Relaxed structures from a DFT study of Co2Zn11 (I-43m)

They can include metastable forms and reference structures, such as a clean host or a free molecule. Learned potentials proposed many of the starting structures, and made any amorphous part.

A crystal (Co2Zn11), relaxed in rev-vdW-DF2:
{"group": "I-43m", "cell": {"a": 8.902}, "sites": [["Co", "8c", 0.1716, 0.1716, 0.1716], ["Zn", "8c", 0.1034, 0.1034, 0.8966], ["Zn", "12e", 0, 0, 0.3547], ["Zn", "24g", 0.0479, 0.3047, 0.6953]]}
